Relaxed point defects in CrO3 (Ama2)

Each is one defect in a periodic cell, named by the atoms that it adds and removes. Nearby atoms may have rearranged, and its site needn't be the most stable one. Unless it was free, the lattice is the bulk crystal's, which may come from another functional.

One O vacancy (Cr16O47, net moment 2 μB), relaxed in r2SCAN:
63
Lattice="-5.7086 -8.6083 0 5.7086 -8.6083 0 17.1259 0 9.5845" pbc="T T T"
Cr -1.363 -13.715 0.12
Cr 1.427 -11.924 0.132
Cr -1.491 -5.107 0.12
Cr 1.427 -3.569 0.155
Cr 1.427 -16.453 1.024
O 1.427 -14.984 1.536
O 4.219 -13.822 1.674
O 1.427 -11.851 1.691
O 5.721 -8.643 1.668
O 8.55 -8.643 1.668
O 1.427 -6.392 1.696
O 4.344 -5.214 1.674
O 1.427 -3.515 1.712
O 4.302 -10.933 1.755
O 4.261 -2.324 1.755
O -0.002 -8.653 1.854
O 2.856 -8.653 1.854
Cr 4.345 -9.469 2.318
Cr 4.218 -0.86 2.318
Cr 1.427 -7.808 2.371
O 7.136 -16.234 3.928
O 4.422 -9.523 3.88
O 9.85 -9.523 3.88
O 7.136 -10.621 4.304
O 4.327 -6.565 4.276
O 9.945 -6.565 4.276
O 5.712 -12.918 4.375
O 8.559 -12.918 4.375
O 5.704 -4.239 4.353
O 8.568 -4.239 4.353
O 7.136 -1.958 4.44
Cr 10.01 -13.737 4.895
Cr 7.136 -12.062 4.912
Cr 9.97 -5.129 4.895
Cr 7.136 -3.438 4.947
O 7.136 -6.451 6.017
O 10.026 -13.869 6.451
O 12.844 -12.043 6.51
O 8.552 -8.673 6.523
O 17.137 -8.673 6.523
O 9.954 -5.261 6.451
O 12.844 -3.337 6.47
O 10.028 -10.93 6.556
O 15.661 -10.93 6.556
O 11.409 -8.601 6.619
O 14.28 -8.601 6.619
O 12.844 -6.273 6.839
Cr 12.844 -16.35 6.91
Cr 9.979 -9.472 7.124
Cr 15.71 -9.472 7.124
Cr 12.844 -7.791 7.164
O 18.553 -7.329 8.415
O 15.737 -9.536 8.684
O 15.66 -0.928 8.684
O 12.844 -7.971 8.883
O 15.898 -15.16 9.107
O 18.553 -10.469 9.136
O 15.499 -6.552 9.107
O 14.274 -12.994 9.157
O 17.125 -12.764 9.164
O 12.844 -10.707 9.196
O 17.124 -4.386 9.157
O 14.273 -4.155 9.164
